Relaxed structures from a DFT study of the aqueous oxidation of the Si-B bond of SiH2(OH)-BH3⁻ (a cluster model of boron-doped silicon) by peracetic acid; 3 further explicit waters, one-step oxidation

They can include metastable forms and fragments. Learned potentials proposed many of the starting structures.

The reactants' complex (1 B, 2 C, 16 H, 7 O and 1 Si atoms, charge -1, singlet), relaxed in B3LYP-D4 in a continuum of water:
27
pbc="F F F"
O -2.195 -0.212 0.478
Si -2.624 1.279 -0.244
B -1.169 2.629 -0.424
O -1.745 -2.296 -0.969
O -0.582 -2.776 -0.288
C 0.555 -2.138 -0.641
C 1.731 -2.693 0.103
O 0.583 -1.228 -1.446
O 2.812 0.432 -1.195
O -0.055 -0.305 2.131
O 1.579 1.571 1.021
H -1.427 -0.199 1.109
H -3.825 1.742 0.542
H -3.242 0.806 -1.53
H -0.749 2.943 0.697
H -1.656 3.627 -0.97
H -0.255 2.173 -1.118
H -1.982 -1.468 -0.413
H 2.515 -2.948 -0.624
H 2.119 -1.9 0.76
H 1.463 -3.572 0.702
H 2.068 -0.168 -1.418
H 2.85 1.067 -1.926
H 0.596 0.351 1.768
H -0.261 0.015 3.022
H 2.061 1.197 0.246
H 0.836 2.071 0.626

The products' complex (1 B, 2 C, 16 H, 7 O and 1 Si atoms, charge -1, singlet), relaxed in B3LYP-D4 in a continuum of water:
27
pbc="F F F"
O 1.574 1.242 1.91
Si 1.541 2.521 0.882
B -0.75 -2.83 -0.297
O 2.141 2.175 -0.614
O -0.562 -1.479 -1.015
C 0.55 -0.835 -1.145
C 1.824 -1.439 -0.631
O 0.546 0.289 -1.697
O -0.583 -0.312 2.095
O -2.601 1.082 0.896
O -1.752 1.743 -1.616
H -1.33 0.158 1.643
H 2.439 3.559 1.429
H 0.143 3.008 0.764
H -0.073 -3.698 -0.848
H -0.397 -2.72 0.884
H -1.951 -3.081 -0.367
H -0.948 1.175 -1.725
H 1.732 -1.621 0.45
H 2.673 -0.775 -0.828
H 1.986 -2.418 -1.106
H 1.639 1.489 -1.124
H -0.511 -1.172 1.638
H 0.777 0.638 1.954
H -2.366 1.446 -2.304
H -3.4 0.541 0.803
H -2.339 1.314 -0.032

A reactant or product on its own (1 B, 6 H, 2 O and 1 Si atoms, charge -1, singlet), relaxed in B3LYP-D4 in a continuum of water:
10
pbc="F F F"
B 1.42 -0.185 -0.594
O 0.688 -0.187 0.741
Si -0.924 -0.169 0.84
O -1.625 1.226 0.256
H 2.326 -1.037 -0.578
H 1.917 0.938 -0.81
H 0.627 -0.45 -1.522
H -1.52 -1.316 0.103
H -1.32 -0.193 2.266
H -1.589 1.373 -0.702
